Relaxed structures: La3Ba on amorphous SiO2

The learned potential PET-MAD made the oxide and the electrode by melting and quenching. DFT then relaxed the atoms toward forces of 0.1 eV/Å.

A periodic stack of oxide and electrode (Ba7La21O68Si34), relaxed in r2SCAN:
130
Lattice="10.5 0 0 0 10.5 0 0 0 27.3182" pbc="T T T"
O 5.437 1.837 0.374
Si 9.826 7.79 0.859
O 8.38 8.497 1.069
O 3.367 0.584 1.212
Si 6.869 9.04 1.208
O 0.399 8.783 1.509
O 10.115 6.372 1.619
O 6.65 0.044 1.89
Si 5.927 1.499 1.878
O 6.154 7.888 2.089
O 1.234 0.524 2.349
O 6.601 2.827 2.598
O 2.157 6.02 2.633
Si 2.787 0.968 2.737
Si 0.342 9.786 2.743
Si 0.55 5.779 2.831
O 4.587 1.77 2.932
O 0.333 4.182 2.921
O 4.339 4.459 2.972
O 9.318 10.219 3.167
O 2.207 2.354 3.486
Si 5.243 3.237 3.482
Si 3.394 5.645 3.631
Si 5.917 7.396 3.59
O 4.391 6.923 3.732
O 3.33 10.305 3.8
O 9.896 2.071 4.034
Si 0.748 2.987 3.952
O 0.945 9.104 4.086
O 6.918 6.247 4.224
O 0.106 6.488 4.228
Si 9.14 0.715 4.447
O 6.213 8.687 4.543
O 7.555 0.828 4.82
O 5.462 3.373 5.058
O 2.849 5.265 5.085
O 0.954 3.522 5.447
Si 3.613 10.201 5.382
Si 0.762 9.592 5.613
O 9.958 0.059 5.719
O 4.84 0.771 5.664
Si 7.367 6.165 5.802
Si 10.451 6.739 5.813
Si 6.449 0.776 6.018
O 8.851 6.705 6.093
Si 5.816 8.586 6.117
O 4.205 8.834 6.105
O 2.137 10.347 6.103
Si 1.973 4.5 6.348
O 7.259 4.671 6.398
O 0.482 8.199 6.404
Si 6.069 3.544 6.575
O 0.815 5.74 6.734
O 6.327 7.146 6.653
O 6.608 9.842 6.844
O 6.743 2.072 6.923
O 5.153 3.944 7.788
Ba 3.194 2.779 9.057
Ba 1.762 7.276 9.061
Ba 6.683 5.073 9.628
Ba 7.381 9.879 9.711
La 3.419 9.892 12.482
La 3.372 6.338 12.601
La 10.362 3.288 12.744
La 0.046 10.489 12.657
La 3.305 3.033 12.875
La 6.515 3.319 12.97
La 10.469 6.978 13.032
La 6.588 7.119 12.972
La 6.445 0.071 13.209
La 8.53 4.927 15.303
La 8.537 8.825 15.321
La 8.708 1.674 15.423
La 1.843 1.561 15.532
La 1.641 4.852 15.547
La 4.749 8.229 15.774
La 5.15 1.634 15.864
La 5.021 4.936 15.934
La 1.383 8.545 16.167
La 8.784 7 17.79
La 6.232 9.759 17.849
Ba 9.781 0.938 18.534
La 2.867 0.017 18.75
Ba 1.73 5.07 19.079
Si 0.627 8.347 19.332
Ba 6.232 2.521 19.84
O 7.562 0.247 19.936
O 9.719 9.171 20.238
O 1.179 0.77 20.268
O 7.24 8.16 20.351
O 1.994 8.676 20.591
Si 8.221 9.504 20.723
O 4.676 8.406 21.136
O 5.763 5.968 21.153
O 3.172 6.335 21.154
Si 6.082 7.583 21.33
Si 3.111 7.969 21.464
Si 1.226 1.107 21.798
O 1.68 2.693 21.809
O 3.995 3.978 21.879
Si 4.389 5.554 21.927
O 8.082 9.73 22.348
Si 2.635 3.571 22.732
O 10.402 0.88 22.8
O 2.16 0.252 22.899
O 6.574 7.733 22.866
O 1.809 4.92 23.123
O 2.923 8.05 23.094
O 4.507 6.032 23.469
Si 7.463 8.885 23.575
Si 0.885 0.21 23.965
O 3.052 2.822 24.092
Si 3.662 7.189 24.265
O 0.147 6.482 24.447
O 8.615 8.182 24.463
Si 1.395 5.456 24.613
O 0.481 9.264 24.587
O 6.49 9.757 24.556
Si 10.111 7.929 25.004
O 1.113 1.325 25.15
O 2.602 6.384 25.193
O 4.558 8.108 25.225
Si 2.057 2.64 25.375
O 1.239 4.072 25.5
Si 5.393 9.406 25.709
O 4.351 0.119 26.027
O 3.018 2.36 26.636
O 10.094 7.714 26.599
O 6.185 9.071 27.074
Si 4.007 1.206 27.19
